Relaxed structures from a DFT study of O on As's site at the Ga core of the 30° Shockley partial in GaAs (F-43m)

They can include metastable forms and reference structures, such as a clean host or a free molecule. Learned potentials proposed many of the starting structures, and made any amorphous part.

The defect in the perfect supercell (As287Ga288O, charge +1), relaxed in r2SCAN:
576
Lattice="20.8284 -19.6372 0 20.8284 19.6372 0 0 0 16.0337" pbc="T T T"
As 20.823 -17.187 -0.001
As 16.201 -13.915 -0.002
As 23.143 -13.912 -0.001
Ga 18.515 -13.094 -0.001
Ga 25.458 -13.091 -0.001
As 11.573 -10.639 0
As 18.516 -10.639 -0.001
Ga 13.887 -9.82 0
Ga 20.83 -9.819 0
Ga 27.775 -9.818 -0.001
As 13.887 -7.365 0
As 20.831 -7.364 0
Ga 9.258 -6.548 0
Ga 16.202 -6.545 0
Ga 23.145 -6.545 0
Ga 30.08 -6.549 0.001
As 9.255 -4.093 0
As 16.203 -4.09 0
As 23.151 -4.091 0.001
Ga 4.623 -3.274 0
Ga 11.571 -3.274 0
Ga 18.518 -3.27 0
Ga 25.465 -3.271 0.001
As 4.626 -0.819 0
As 11.571 -0.818 0
As 18.514 -0.815 0.001
As 25.459 -0.818 -0.001
As 39.328 -0.822 0.001
Ga 6.942 0.001 -0.001
Ga 13.885 0.001 0
Ga 20.829 0.002 0.001
Ga 34.716 0.007 0.001
As 6.943 2.457 0
As 13.884 2.458 0
As 20.828 2.456 0
As 27.772 2.453 -0.001
As 34.715 2.454 -0.002
Ga 9.257 3.277 -0.001
Ga 16.197 3.28 0
Ga 23.142 3.273 0
Ga 30.087 3.265 0.001
Ga 37.03 3.269 -0.001
As 9.258 5.735 -0.001
As 16.196 5.739 -0.001
As 23.142 5.728 0.001
As 30.089 5.719 0.001
Ga 18.513 6.548 -0.001
Ga 25.457 6.544 0.001
Ga 32.401 6.544 0
As 11.569 9.016 0.001
As 18.513 9.003 0
As 25.457 8.999 0.001
Ga 20.829 9.818 0
Ga 27.773 9.814 0
As 20.826 12.273 0
As 27.771 12.269 0
Ga 16.201 13.092 0.004
Ga 23.141 13.09 -0.001
As 23.132 15.545 -0.001
As 33.569 -4.099 1.927
Ga 19.673 -16.364 2.005
As 19.673 -13.91 2.003
As 26.613 -13.91 2.003
Ga 15.045 -13.095 2.003
Ga 21.988 -13.091 2.004
As 15.045 -10.64 2.003
As 21.99 -10.636 2.003
As 28.927 -10.637 2.005
Ga 10.416 -9.821 2.005
Ga 17.359 -9.82 2.004
Ga 24.304 -9.817 2.003
Ga 31.238 -9.816 2.009
As 10.415 -7.366 2.005
As 17.36 -7.364 2.004
As 24.306 -7.362 2.003
As 31.243 -7.362 2.003
Ga 12.729 -6.546 2.005
Ga 19.674 -6.544 2.004
Ga 26.62 -6.545 2.004
Ga 33.556 -6.545 2.012
As 5.78 -4.094 2.004
As 12.729 -4.091 2.005
As 19.677 -4.089 2.005
As 26.659 -4.091 1.984
Ga 8.097 -3.274 2.004
Ga 15.045 -3.272 2.005
Ga 21.992 -3.272 2.005
Ga 28.987 -3.269 1.982
Ga 35.871 -3.272 2.011
As 1.148 -0.82 2.002
As 8.098 -0.818 2.004
As 15.043 -0.816 2.005
As 21.988 -0.817 2.005
As 28.938 -0.824 1.993
As 35.87 -0.819 2.003
Ga 31.26 -0.055 1.982
Ga 3.467 -0.003 2.002
Ga 10.413 0.001 2.003
Ga 17.356 0.004 2.005
Ga 24.301 0.001 2.004
Ga 38.182 0.003 2.008
As 31.258 2.413 1.984
As 3.468 2.452 2.003
As 10.413 2.458 2.003
As 17.355 2.461 2.004
As 24.3 2.455 2.005
As 38.186 2.455 2.005
Ga 5.784 3.272 2.003
Ga 12.727 3.278 2.003
Ga 19.671 3.275 2.005
Ga 26.614 3.271 2.004
Ga 33.559 3.268 2.004
As 12.726 5.737 2.002
As 19.669 5.73 2.005
As 26.615 5.725 2.005
As 33.558 5.721 2.003
Ga 8.099 6.545 2.005
Ga 21.985 6.546 2.005
Ga 28.931 6.539 2.005
Ga 15.032 6.573 1.992
As 15.025 9.042 1.982
As 21.984 9.001 2.005
As 28.93 8.994 2.005
Ga 17.352 9.822 2
Ga 24.3 9.817 2.005
As 17.352 12.277 2.005
As 24.297 12.272 2.004
Ga 19.666 13.095 2
Ga 26.614 13.087 2.005
As 19.627 15.548 1.982
Ga 21.957 16.363 1.992
As 20.828 -17.182 4.008
Ga 23.143 -16.364 4.008
As 16.203 -13.909 4.008
As 23.143 -13.91 4.008
Ga 18.518 -13.09 4.008
Ga 25.457 -13.093 4.008
As 11.573 -10.642 4.008
As 18.518 -10.636 4.008
As 25.457 -10.637 4.008
Ga 13.888 -9.821 4.008
Ga 20.833 -9.816 4.008
Ga 27.77 -9.821 4.009
As 13.888 -7.365 4.008
As 20.834 -7.361 4.008
As 27.773 -7.366 4.008
Ga 30.085 -6.553 4.009
Ga 9.256 -6.548 4.009
Ga 16.203 -6.545 4.009
Ga 23.149 -6.544 4.007
As 9.253 -4.093 4.01
As 16.205 -4.09 4.01
As 23.166 -4.09 4.002
As 30.096 -4.098 4.004
As 37.023 -4.091 4.011
Ga 4.615 -3.275 4.003
Ga 11.569 -3.273 4.009
Ga 18.521 -3.269 4.011
Ga 25.487 -3.274 3.996
Ga 32.396 -3.269 3.976
As 4.623 -0.821 4.007
As 11.569 -0.817 4.008
As 18.515 -0.813 4.011
As 25.467 -0.821 4.004
As 32.411 -0.824 4.004
As 39.34 -0.817 4.009
Ga -0.001 0.002 4.008
Ga 6.939 -0.002 4.008
Ga 13.884 0.003 4.008
Ga 20.831 0.002 4.01
Ga 27.779 -0.005 4.006
Ga 34.722 0.004 4.008
As 27.778 2.447 4.004
As 6.94 2.453 4.008
As 13.883 2.46 4.007
As 20.828 2.457 4.01
As 34.718 2.455 4.008
Ga 30.097 3.246 3.997
Ga 9.254 3.271 4.008
Ga 16.194 3.286 4.004
Ga 23.143 3.273 4.01
Ga 37.032 3.276 4.009
As 9.255 5.727 4.008
As 16.19 5.746 4
As 23.142 5.727 4.01
As 30.094 5.706 4.002
Ga 11.567 6.546 4.008
Ga 18.509 6.55 4.007
Ga 25.457 6.543 4.01
Ga 32.403 6.541 4.008
As 11.568 9.002 4.009
As 18.507 9.005 4.006
As 25.456 8.998 4.01
Ga 13.879 9.824 4.007
Ga 20.823 9.821 4.006
Ga 27.773 9.811 4.011
As 13.883 12.279 4.011
As 20.822 12.277 4.006
As 27.77 12.268 4.01
Ga 16.197 13.093 4.01
Ga 23.138 13.092 4.007
As 23.122 15.546 4
Ga 18.508 16.368 4.007
Ga 19.673 -16.362 6.013
As 19.673 -13.908 6.013
As 26.613 -13.911 6.013
Ga 15.046 -13.09 6.013
Ga 21.988 -13.091 6.013
As 15.046 -10.637 6.013
As 21.988 -10.636 6.013
As 28.927 -10.638 6.013
Ga 10.416 -9.823 6.013
Ga 17.361 -9.817 6.013
Ga 24.301 -9.819 6.013
As 10.414 -7.368 6.013
As 17.362 -7.362 6.013
As 24.304 -7.364 6.013
As 31.242 -7.366 6.013
Ga 12.729 -6.547 6.013
Ga 19.677 -6.543 6.013
Ga 26.617 -6.548 6.013
Ga 33.55 -6.541 6.012
As 5.771 -4.093 6.013
As 12.729 -4.091 6.013
As 19.688 -4.088 6.013
As 26.628 -4.094 6.013
As 33.554 -4.088 6.013
Ga 8.09 -3.275 6.012
Ga 15.044 -3.271 6.013
Ga 22.009 -3.272 6.013
Ga 28.937 -3.271 6.013
Ga 35.865 -3.268 6.013
As 1.154 -0.819 6.013
As 8.095 -0.82 6.013
As 15.042 -0.815 6.013
As 21.994 -0.818 6.013
As 28.935 -0.822 6.013
As 35.874 -0.817 6.013
Ga 3.469 -0.001 6.013
Ga 10.411 -0.001 6.013
Ga 17.354 0.01 6.013
Ga 24.308 -0.003 6.013
Ga 31.245 -0.008 6.013
Ga 38.188 0.004 6.013
As 31.251 2.443 6.013
As 3.47 2.454 6.013
As 10.411 2.454 6.013
As 17.35 2.469 6.013
As 24.306 2.451 6.013
As 38.187 2.456 6.013
Ga 5.785 3.271 6.013
Ga 12.725 3.274 6.013
Ga 19.668 3.277 6.013
Ga 26.621 3.266 6.013
Ga 33.562 3.272 6.013
As 12.725 5.73 6.013
As 19.666 5.732 6.013
As 26.618 5.72 6.013
As 33.56 5.725 6.013
Ga 8.098 6.544 6.013
Ga 21.981 6.548 6.013
Ga 28.937 6.524 6.013
Ga 15.037 6.552 6.013
As 15.037 9.007 6.012
As 21.979 9.004 6.013
As 28.933 8.984 6.013
Ga 10.411 9.816 6.013
Ga 17.353 9.82 6.013
Ga 24.296 9.819 6.012
As 17.354 12.275 6.012
As 24.294 12.274 6.012
Ga 19.669 13.094 6.012
Ga 26.611 13.089 6.012
As 19.663 15.547 6.013
Ga 21.979 16.365 6.012
As 20.828 -17.182 8.017
Ga 23.143 -16.364 8.017
As 16.203 -13.909 8.017
As 23.143 -13.91 8.017
Ga 18.518 -13.09 8.017
Ga 25.457 -13.093 8.017
As 11.573 -10.642 8.017
As 18.518 -10.636 8.017
As 25.457 -10.638 8.017
Ga 13.888 -9.821 8.017
Ga 20.833 -9.816 8.018
Ga 27.77 -9.821 8.016
As 13.888 -7.365 8.017
As 20.834 -7.361 8.018
As 27.773 -7.366 8.017
Ga 30.085 -6.553 8.017
Ga 9.256 -6.548 8.016
Ga 16.202 -6.545 8.016
Ga 23.149 -6.544 8.018
As 9.252 -4.093 8.015
As 16.205 -4.09 8.015
As 23.166 -4.09 8.024
As 30.096 -4.098 8.022
As 37.023 -4.091 8.014
Ga 4.615 -3.275 8.021
Ga 11.569 -3.273 8.016
Ga 18.521 -3.269 8.014
Ga 25.487 -3.273 8.029
As 4.623 -0.82 8.018
As 11.569 -0.817 8.017
As 18.515 -0.813 8.015
As 25.467 -0.821 8.021
As 32.411 -0.825 8.022
As 39.34 -0.817 8.016
Ga -0.001 0.002 8.017
Ga 6.939 -0.002 8.018
Ga 13.884 0.003 8.017
Ga 20.831 0.002 8.016
Ga 27.779 -0.005 8.02
Ga 34.722 0.004 8.017
As 27.778 2.447 8.021
As 6.94 2.453 8.017
As 13.883 2.46 8.018
As 20.828 2.457 8.015
As 34.718 2.455 8.017
Ga 30.097 3.246 8.029
Ga 9.254 3.271 8.017
Ga 16.194 3.286 8.021
Ga 23.143 3.273 8.015
Ga 37.032 3.276 8.016
As 9.255 5.727 8.017
As 16.19 5.746 8.025
As 23.142 5.727 8.015
As 30.094 5.705 8.023
Ga 11.567 6.546 8.017
Ga 18.509 6.55 8.018
Ga 25.457 6.543 8.015
Ga 32.403 6.541 8.018
As 11.568 9.002 8.017
As 18.507 9.005 8.019
As 25.456 8.998 8.015
Ga 13.879 9.824 8.018
Ga 20.823 9.821 8.019
Ga 27.773 9.811 8.014
As 13.883 12.279 8.013
As 20.822 12.277 8.019
As 27.77 12.268 8.015
Ga 16.198 13.093 8.015
Ga 23.138 13.092 8.018
As 23.122 15.546 8.025
Ga 18.508 16.368 8.018
Ga 32.397 -3.27 8.051
Ga 19.673 -16.364 10.02
As 19.673 -13.91 10.022
As 26.613 -13.91 10.022
Ga 15.045 -13.095 10.022
Ga 21.988 -13.091 10.021
As 15.045 -10.64 10.022
As 21.99 -10.636 10.022
As 28.927 -10.637 10.021
Ga 10.416 -9.821 10.02
Ga 17.359 -9.82 10.021
Ga 24.304 -9.817 10.022
Ga 31.238 -9.816 10.017
As 10.415 -7.366 10.02
As 17.36 -7.364 10.021
As 24.306 -7.362 10.023
As 31.243 -7.362 10.023
Ga 12.729 -6.546 10.02
Ga 19.674 -6.544 10.021
Ga 26.62 -6.544 10.021
Ga 33.556 -6.545 10.013
As 5.78 -4.094 10.021
As 12.729 -4.091 10.02
As 19.677 -4.089 10.02
As 26.66 -4.091 10.041
Ga 8.097 -3.274 10.021
Ga 15.045 -3.272 10.02
Ga 21.992 -3.272 10.02
Ga 28.989 -3.27 10.045
Ga 35.871 -3.273 10.013
As 1.148 -0.82 10.023
As 8.098 -0.818 10.021
As 15.043 -0.816 10.02
As 21.988 -0.817 10.021
As 28.938 -0.824 10.033
As 35.87 -0.82 10.023
Ga 31.261 -0.057 10.045
Ga 3.467 -0.003 10.023
Ga 10.413 0.001 10.022
Ga 17.356 0.004 10.02
Ga 24.301 0.001 10.021
Ga 38.182 0.003 10.017
As 31.259 2.412 10.041
As 3.468 2.452 10.022
As 10.413 2.458 10.022
As 17.355 2.461 10.021
As 24.3 2.455 10.02
As 38.186 2.455 10.021
Ga 5.784 3.272 10.022
Ga 12.727 3.278 10.023
Ga 19.67 3.275 10.02
Ga 26.614 3.271 10.021
Ga 33.559 3.268 10.021
As 12.726 5.737 10.023
As 19.669 5.73 10.02
As 26.615 5.725 10.02
As 33.558 5.721 10.022
Ga 8.099 6.545 10.02
Ga 21.985 6.546 10.02
Ga 28.931 6.539 10.02
Ga 15.032 6.573 10.033
As 15.026 9.041 10.042
As 21.984 9.001 10.02
As 28.93 8.994 10.02
Ga 17.352 9.822 10.025
Ga 24.3 9.817 10.02
As 17.352 12.276 10.02
As 24.297 12.272 10.021
Ga 19.666 13.095 10.024
Ga 26.614 13.087 10.02
As 19.627 15.548 10.043
Ga 21.957 16.363 10.033
As 33.569 -4.098 10.1
As 20.823 -17.187 12.026
Ga 23.141 -16.366 12.027
As 16.201 -13.915 12.027
As 23.143 -13.911 12.026
Ga 18.515 -13.094 12.026
Ga 25.458 -13.091 12.026
As 11.573 -10.639 12.025
As 18.516 -10.639 12.026
As 25.461 -10.636 12.027
Ga 13.887 -9.82 12.025
Ga 20.83 -9.819 12.025
Ga 27.775 -9.818 12.026
As 13.887 -7.365 12.025
As 20.831 -7.364 12.025
As 27.772 -7.364 12.027
Ga 9.258 -6.548 12.025
Ga 16.202 -6.545 12.025
Ga 23.145 -6.545 12.025
Ga 30.079 -6.548 12.024
As 9.255 -4.093 12.025
As 16.203 -4.09 12.025
As 23.151 -4.091 12.024
Ga 4.623 -3.274 12.025
Ga 11.571 -3.274 12.025
Ga 18.518 -3.27 12.025
Ga 25.465 -3.272 12.024
As 4.626 -0.819 12.025
As 11.571 -0.818 12.025
As 18.514 -0.815 12.025
As 25.459 -0.818 12.026
As 39.328 -0.822 12.025
Ga 6.942 0.001 12.026
Ga 13.885 0.001 12.025
Ga 20.829 0.002 12.025
Ga 27.77 0.001 12.03
Ga 34.715 0.007 12.024
As 6.943 2.457 12.025
As 13.884 2.458 12.025
As 20.828 2.456 12.025
As 27.772 2.453 12.026
As 34.715 2.454 12.027
Ga 9.257 3.277 12.026
Ga 16.197 3.28 12.025
Ga 23.142 3.274 12.025
Ga 30.087 3.265 12.024
Ga 37.03 3.269 12.026
As 9.258 5.735 12.026
As 16.196 5.739 12.026
As 23.142 5.728 12.024
As 30.089 5.719 12.024
Ga 18.513 6.548 12.026
Ga 25.457 6.544 12.024
Ga 32.401 6.544 12.025
Ga 11.571 6.552 12.028
As 11.569 9.016 12.024
As 18.513 9.003 12.025
As 25.457 8.999 12.024
Ga 20.829 9.818 12.025
Ga 27.773 9.814 12.024
As 20.826 12.273 12.025
As 27.771 12.269 12.025
Ga 16.202 13.091 12.021
Ga 23.141 13.09 12.026
As 23.132 15.545 12.026
Ga 20.823 19.634 12.028
As 30.163 -4.102 12.084
As 36.935 -4.1 12.058
As 32.436 -0.886 12.084
Ga 13.863 9.866 12.059
As 13.864 12.363 12.056
Ga 18.461 16.369 12.059
Ga 32.527 -3.361 12.238
Ga 19.655 -16.387 14.029
As 19.663 -13.926 14.029
As 26.626 -13.896 14.029
Ga 15.045 -13.092 14.029
Ga 21.98 -13.101 14.029
As 15.045 -10.638 14.029
As 21.984 -10.643 14.029
As 28.956 -10.6 14.029
Ga 10.415 -9.821 14.029
Ga 17.359 -9.819 14.029
Ga 24.298 -9.823 14.029
Ga 31.281 -9.773 14.029
As 10.415 -7.366 14.029
As 17.359 -7.364 14.029
As 24.3 -7.367 14.029
As 31.281 -7.277 14.029
Ga 12.73 -6.547 14.029
Ga 19.673 -6.544 14.029
Ga 26.612 -6.548 14.029
Ga 33.555 -6.29 14.028
As 5.781 -4.093 14.029
As 12.729 -4.091 14.029
As 19.677 -4.089 14.03
As 26.617 -4.094 14.029
O 33.557 -4.084 14.024
Ga 35.619 -3.359 14.028
Ga 8.098 -3.274 14.029
Ga 15.044 -3.272 14.029
Ga 21.992 -3.271 14.03
Ga 28.924 -3.274 14.028
As 35.802 -0.884 14.029
As 1.154 -0.818 14.029
As 8.099 -0.819 14.029
As 15.043 -0.816 14.029
As 21.987 -0.817 14.029
As 28.932 -0.821 14.029
Ga 38.155 -0.052 14.029
Ga 3.473 0.003 14.029
Ga 10.414 0 14.029
Ga 17.356 0.004 14.029
Ga 24.299 0.001 14.029
Ga 31.242 0.004 14.029
As 38.16 2.416 14.029
As 3.475 2.458 14.029
As 10.414 2.457 14.029
As 17.355 2.461 14.029
As 24.3 2.455 14.029
As 31.246 2.452 14.029
Ga 5.792 3.282 14.029
Ga 12.727 3.275 14.029
Ga 19.67 3.274 14.029
Ga 26.613 3.273 14.029
Ga 33.558 3.274 14.029
As 12.727 5.733 14.029
As 19.67 5.73 14.029
As 26.615 5.726 14.029
As 33.558 5.726 14.029
Ga 21.985 6.546 14.029
Ga 28.93 6.539 14.029
Ga 8.114 6.569 14.029
Ga 15.038 6.554 14.029
As 15.042 9.019 14.029
As 21.985 9.001 14.029
As 28.93 8.994 14.029
Ga 17.361 9.823 14.029
Ga 24.3 9.817 14.029
As 17.352 12.277 14.029
As 24.299 12.272 14.029
Ga 19.669 13.087 14.029
Ga 26.615 13.088 14.029
As 19.655 15.542 14.029
Ga 21.978 16.366 14.029
Ga 32.52 -3.356 15.831
Ga 23.141 -16.366 16.032
As 25.461 -10.636 16.032
As 27.772 -7.364 16.032
As 30.16 -4.103 15.975
As 36.934 -4.099 15.999
As 32.435 -0.883 15.976
Ga 27.77 0.001 16.029
Ga 11.571 6.552 16.031
Ga 13.863 9.867 15.999
As 13.864 12.364 16.001
Ga 18.46 16.369 15.999
Ga 20.823 19.634 16.031
